Relaxed surfaces of In2C3N6 (R-3c)

Miller indices refer to the conventional cell with roughly a = 6.2 Å, c = 29.1 Å. A slab's termination, or an adsorbate's site, needn't be the most stable one. Unless it was free, the lattice is the bulk crystal's, which may come from another functional.

A (0001) slab with In2 beyond the crystal's formula (C6In6N12), relaxed in r2SCAN:
24
Lattice="6.0943 0 0 -3.0472 5.2778 0 0 0 24.1448" pbc="T T F"
In 0 0 7.118
In 0 3.519 7.296
N -0.697 1.74 8.465
N 1.889 3.805 8.465
N -1.192 5.011 8.465
C 1.861 0.02 9.654
C 5.147 1.602 9.654
C 2.134 3.656 9.654
N 1.818 0.323 10.838
N 4.906 1.414 10.838
N 2.417 3.542 10.838
In 3.047 1.759 11.998
In 0 0 12.147
N 4.236 0.346 13.307
N 1.229 1.437 13.307
N 3.677 3.495 13.307
C 3.995 0.158 14.491
C 1.186 1.739 14.491
C 3.96 3.381 14.491
N 3.744 0.02 15.679
N 1.192 2.026 15.679
N 4.205 3.232 15.679
In 0 3.519 16.849
In 3.047 1.759 17.027

A (0001) slab with In2 beyond the crystal's formula (C6In6N12, net moment 2 μB), relaxed in r2SCAN:
24
Lattice="6.0943 0 0 -3.0472 5.2778 0 0 0 24.1448" pbc="T T F"
In 0 0 6.987
In 0 3.519 7.479
N -0.744 1.734 8.456
N 1.917 3.767 8.456
N -1.174 5.055 8.456
C 1.871 0.039 9.651
C 5.125 1.6 9.651
C 2.146 3.638 9.651
N 1.817 0.329 10.837
N 4.901 1.408 10.837
N 2.424 3.54 10.837
In 3.047 1.759 12.01
In 0 0 12.135
N 4.241 0.351 13.308
N 1.231 1.43 13.308
N 3.67 3.497 13.308
C 4.017 0.159 14.494
C 1.177 1.72 14.494
C 3.948 3.399 14.494
N 3.791 0.025 15.689
N 1.174 1.982 15.689
N 4.177 3.271 15.689
In 0 3.519 16.666
In 3.047 1.759 17.157

A (0001) slab with C2In4N2 beyond the crystal's formula (C14In12N26), relaxed in r2SCAN:
52
Lattice="6.0943 0 0 0 10.5557 0 0 0 31.1535" pbc="T T F"
N 3.072 8.908 7.881
C 3.069 8.856 9.037
In 0.034 0.251 10.522
In 3.11 4.986 10.472
In 0.008 3.546 10.828
In 3.064 8.749 11.145
N 2.36 6.889 11.836
N 4.995 5.133 11.922
N 4.978 9.11 11.947
N 1.936 3.646 11.957
N 1.869 10.255 12.012
N 5.328 1.854 12.08
C 2.07 6.782 13.028
C 4.926 5.362 13.116
C 5.223 8.965 13.14
C 2.152 3.561 13.156
C 1.889 10.55 13.204
C 5.135 1.665 13.264
N 1.806 6.633 14.206
N 2.411 3.498 14.35
N 4.822 5.634 14.307
N 5.513 8.85 14.32
N 1.851 0.307 14.38
N 4.925 1.415 14.45
In 6.079 7.029 15.464
In 3.067 1.767 15.569
In 3.027 5.27 15.585
In 0.015 0.008 15.69
N 1.169 5.622 16.704
N 1.273 1.403 16.846
N 3.684 3.54 16.804
N 4.243 6.73 16.774
N 0.581 8.742 16.833
N 4.288 0.404 16.947
C 0.96 5.372 17.889
C 4.206 7.043 17.95
C 1.168 1.675 18.037
C 3.943 3.476 17.997
C 0.871 8.628 18.013
C 4.024 0.255 18.125
N 0.766 5.183 19.073
N 4.225 7.337 19.141
N 1.1 1.904 19.232
N 4.158 3.391 19.196
N 1.117 8.483 19.206
N 3.735 0.148 19.318
In 3.03 8.844 20.009
In 6.086 3.491 20.326
In 6.06 6.786 20.632
In 2.985 2.051 20.682
C 3.025 8.737 22.117
N 3.023 8.685 23.272

A (0001) slab with C2In4N2 beyond the crystal's formula (C14In12N26), relaxed in r2SCAN:
52
Lattice="6.0943 0 0 0 10.5557 0 0 0 31.1535" pbc="T T F"
N 3.077 8.64 7.878
C 3.068 8.675 9.034
In 0.017 0.151 10.452
In 3.057 4.936 10.53
In 6.051 3.557 10.823
In 3.055 8.684 11.146
N 2.323 6.842 11.873
N 4.97 9.028 11.948
N 5.303 1.796 11.989
N 1.869 3.615 11.985
N 4.915 5.068 11.986
N 1.873 10.219 11.972
C 2.043 6.749 13.068
C 5.214 8.916 13.143
C 5.121 1.628 13.18
C 2.104 3.555 13.183
C 4.882 5.333 13.175
C 1.893 10.531 13.159
N 1.855 0.307 14.331
N 1.787 6.618 14.251
N 5.507 8.829 14.326
N 4.926 1.404 14.374
N 2.389 3.512 14.369
N 4.808 5.634 14.359
In 3.084 1.761 15.518
In 6.068 7.029 15.514
In 0.026 0.008 15.64
In 3.01 5.276 15.635
N 1.286 1.403 16.794
N 3.705 3.525 16.784
N 1.168 5.633 16.78
N 4.239 6.73 16.823
N 0.588 8.763 16.827
N 4.307 0.42 16.903
C 1.212 1.704 17.979
C 3.991 3.482 17.971
C 0.974 5.409 17.974
C 4.201 7.062 17.994
C 0.881 8.677 18.01
C 4.052 0.289 18.085
N 1.18 1.969 19.168
N 4.226 3.422 19.168
N 0.791 5.242 19.164
N 4.221 7.374 19.181
N 1.125 8.565 19.206
N 3.771 0.195 19.281
In 3.039 8.909 20.008
In 0.044 3.48 20.33
In 3.037 2.101 20.623
In 6.078 6.886 20.702
C 3.026 8.918 22.119
N 3.017 8.952 23.275

A (0001) slab with C3In6N4 beyond the crystal's formula (C18In16N34), relaxed in r2SCAN:
68
Lattice="6.0943 0 0 0 10.5557 0 0 0 28.9638" pbc="T T F"
In 2.837 5.249 6.916
In 0.054 0.01 7.027
In 0.065 3.73 7.28
In 3.179 8.21 7.785
N 4.214 4.139 8.44
N 0.545 1.896 8.506
N 1.245 9.023 8.512
N 4.262 10.057 8.472
N 1.182 5.294 8.567
C 3.964 3.863 9.604
C 4.247 10.456 9.626
C 0.871 1.718 9.663
C 0.955 8.908 9.689
C 1.185 5.414 9.77
C 3.708 7.34 9.897
N 4.296 0.313 10.784
N 1.18 1.47 10.831
N 3.7 3.622 10.781
N 4.213 6.847 10.824
N 0.633 8.83 10.875
N 1.199 5.55 10.995
In 3.067 1.756 11.912
In 0.014 0.049 12.113
In 0.096 7.086 12.073
In 3.047 5.195 12.204
N 1.878 0.357 13.284
N 4.857 1.441 13.301
N 2.462 3.44 13.325
N 4.935 5.649 13.265
N 1.95 6.763 13.296
N 5.516 8.8 13.355
C 5.21 5.434 14.441
C 2.154 0.197 14.459
C 4.884 1.759 14.482
C 2.154 3.322 14.505
C 1.979 7.037 14.482
C 5.21 8.64 14.523
N 2.462 0.079 15.639
N 5.516 5.275 15.609
N 4.857 2.078 15.663
N 1.878 3.161 15.679
N 1.95 7.311 15.668
N 4.935 8.426 15.699
In 3.047 8.879 16.76
In 0.014 3.47 16.851
In 0.096 6.988 16.89
In 3.067 1.763 17.051
N 1.199 8.525 17.969
N 1.18 2.048 18.133
N 0.633 5.244 18.089
N 4.213 7.228 18.14
N 4.296 3.205 18.18
N 3.7 10.452 18.183
C 3.708 6.734 19.066
C 1.185 8.66 19.193
C 0.871 1.8 19.301
C 4.247 3.618 19.338
C 0.955 5.166 19.275
C 3.964 10.211 19.359
N 1.182 8.78 20.397
N 0.545 1.623 20.458
N 4.262 4.018 20.492
N 1.245 5.052 20.452
N 4.214 9.935 20.524
In 3.179 5.864 21.179
In 0.065 10.345 21.684
In 0.054 3.509 21.937
In 2.837 8.825 22.048

A (0001) slab with C3In6N4 beyond the crystal's formula (C18In16N34, net moment 1.9 μB), relaxed in r2SCAN:
68
Lattice="6.0943 0 0 0 10.5557 0 0 0 28.9638" pbc="T T F"
In 2.711 5.289 6.924
In 0.059 0.008 7.033
In 0.046 3.689 7.287
In 3.188 8.215 7.788
N 4.148 4.125 8.374
N 0.508 1.882 8.538
N 1.258 9.017 8.519
N 4.275 10.046 8.482
N 1.094 5.301 8.586
C 3.926 3.861 9.548
C 4.262 10.448 9.635
C 0.863 1.711 9.687
C 0.969 8.905 9.696
C 1.141 5.413 9.789
C 3.73 7.324 9.88
N 3.696 3.629 10.736
N 4.315 0.309 10.792
N 1.197 1.465 10.848
N 4.221 6.845 10.82
N 0.647 8.829 10.882
N 1.195 5.545 11.012
In 3.092 1.761 11.906
In 0.038 0.047 12.126
In 0.11 7.09 12.087
In 3.062 5.194 12.185
N 1.908 0.356 13.295
N 4.883 1.447 13.3
N 2.498 3.439 13.315
N 4.945 5.648 13.259
N 1.974 6.764 13.295
N 5.53 8.803 13.363
C 5.222 5.431 14.434
C 2.186 0.197 14.469
C 4.91 1.759 14.482
C 2.186 3.322 14.495
C 2.004 7.037 14.482
C 5.222 8.643 14.53
N 2.498 0.079 15.649
N 5.53 5.271 15.601
N 4.883 2.072 15.664
N 1.908 3.163 15.669
N 1.974 7.311 15.668
N 4.945 8.427 15.705
In 0.038 3.471 16.838
In 3.062 8.881 16.779
In 0.11 6.984 16.877
In 3.092 1.758 17.058
N 1.195 8.529 17.952
N 1.197 2.053 18.116
N 0.647 5.246 18.082
N 4.221 7.229 18.144
N 4.315 3.21 18.172
N 3.696 10.445 18.228
C 3.73 6.75 19.084
C 1.141 8.662 19.175
C 0.863 1.808 19.277
C 4.262 3.626 19.329
C 0.969 5.17 19.267
C 3.926 10.214 19.416
N 0.508 1.636 20.426
N 1.258 5.057 20.445
N 1.094 8.773 20.378
N 4.275 4.029 20.482
N 4.148 9.95 20.59
In 3.188 5.86 21.176
In 0.046 10.385 21.677
In 0.059 3.511 21.931
In 2.711 8.785 22.039

A (0001) slab with C2In4N2 beyond the crystal's formula (C14In12N26), relaxed in r2SCAN:
52
Lattice="6.0943 0 0 0 10.5557 0 0 0 28.7971" pbc="T T F"
C 0.028 0.104 6.801
N 0.03 0.051 7.975
In 3.093 2.014 9.306
In 0.05 6.735 9.286
In 3.043 5.308 9.651
In 0.027 10.501 10.018
N 1.933 6.892 10.745
N 5.392 8.639 10.659
N 1.96 0.3 10.759
N 4.926 1.478 10.824
N 4.967 5.407 10.784
N 2.268 3.606 10.888
C 1.87 7.122 11.94
C 5.107 8.529 11.853
C 2.202 0.161 11.954
C 4.937 1.768 12.017
C 5.187 5.322 11.982
C 2.079 3.417 12.072
N 4.848 8.383 13.032
N 2.483 0.05 13.136
N 1.77 7.397 13.13
N 4.895 2.075 13.195
N 5.452 5.26 13.175
N 1.873 3.168 13.259
In 3.032 8.784 14.293
In 0.021 3.529 14.385
In 6.073 7.026 14.412
In 3.063 1.772 14.504
N 4.221 7.388 15.538
N 0.642 5.296 15.623
N 1.199 8.48 15.602
N 4.324 3.159 15.667
N 3.611 10.506 15.661
N 1.246 2.173 15.765
C 4.015 7.138 16.725
C 0.907 5.233 16.815
C 1.157 8.787 16.78
C 3.893 10.395 16.843
C 0.987 2.026 16.944
C 4.225 3.433 16.858
N 3.826 6.949 17.909
N 1.127 5.149 18.013
N 1.168 9.078 17.973
N 4.134 10.256 18.038
N 0.702 1.917 18.138
N 4.161 3.664 18.052
In 6.067 0.055 18.779
In 3.051 5.248 19.146
In 6.044 3.821 19.512
In 3.002 8.542 19.491
N 6.065 10.505 20.822
C 6.066 10.451 21.996

A (0001) slab with C2In4N2 beyond the crystal's formula (C14In12N26), relaxed in r2SCAN:
52
Lattice="6.0943 0 0 0 10.5557 0 0 0 28.7971" pbc="T T F"
C 0.024 10.308 6.804
N 0.024 10.404 7.974
In 3.065 1.903 9.235
In 6.09 6.681 9.346
In 2.988 5.319 9.646
In 0.012 10.429 10.021
N 5.352 8.584 10.697
N 1.946 0.212 10.763
N 4.927 1.436 10.781
N 2.242 3.546 10.795
N 4.898 5.369 10.811
N 1.849 6.821 10.816
C 5.074 8.492 11.894
C 2.187 0.11 11.96
C 4.943 1.746 11.969
C 2.067 3.381 11.986
C 5.14 5.312 12.007
C 1.821 7.093 12.003
N 2.474 0.031 13.145
N 4.905 2.074 13.142
N 4.822 8.365 13.077
N 1.881 3.16 13.183
N 5.434 5.273 13.192
N 1.75 7.4 13.186
In 0.044 3.523 14.334
In 3.015 8.784 14.346
In 3.08 1.771 14.451
In 6.051 7.033 14.463
N 4.345 3.155 15.611
N 0.661 5.283 15.605
N 4.214 7.396 15.614
N 1.273 2.19 15.721
N 1.19 8.482 15.655
N 3.621 10.525 15.652
C 4.273 3.463 16.794
C 0.954 5.243 16.79
C 4.027 7.174 16.811
C 1.152 8.81 16.828
C 3.908 10.446 16.837
C 1.021 2.064 16.903
N 4.245 3.735 17.981
N 1.196 5.187 17.986
N 3.853 7.009 18.002
N 1.168 9.119 18.016
N 4.148 10.344 18.035
N 0.742 1.972 18.101
In 6.082 0.126 18.776
In 3.107 5.237 19.151
In 0.004 3.874 19.451
In 3.029 8.652 19.562
N 6.07 0.152 20.823
C 6.07 0.248 21.993

A (0001) slab with C2In2N2 beyond the crystal's formula (C8In6N14), relaxed in r2SCAN:
28
Lattice="6.0943 0 0 -3.0472 5.2778 0 0 0 31.1535" pbc="T T F"
N 0 3.511 7.905
C 0.003 3.518 9.063
In 6.094 0 10.291
In 0 3.518 11.171
N -0.801 1.738 11.945
N 1.941 3.715 11.947
N -1.142 5.101 11.946
C 1.872 0.08 13.142
C 5.089 1.581 13.141
C 2.18 3.616 13.143
N 1.796 0.369 14.326
N 4.877 1.371 14.326
N 2.468 3.538 14.327
In 3.047 1.759 15.527
In 0 0 15.626
N 4.265 0.388 16.828
N 1.251 1.391 16.827
N 3.626 3.499 16.826
C 4.053 0.179 18.012
C 1.175 1.679 18.011
C 3.914 3.421 18.011
N 3.848 0.021 19.208
N 1.142 1.936 19.207
N 4.154 3.322 19.206
In 0 3.519 19.982
In 3.048 1.759 20.862
C -0.003 3.519 22.091
N 0 3.526 23.248
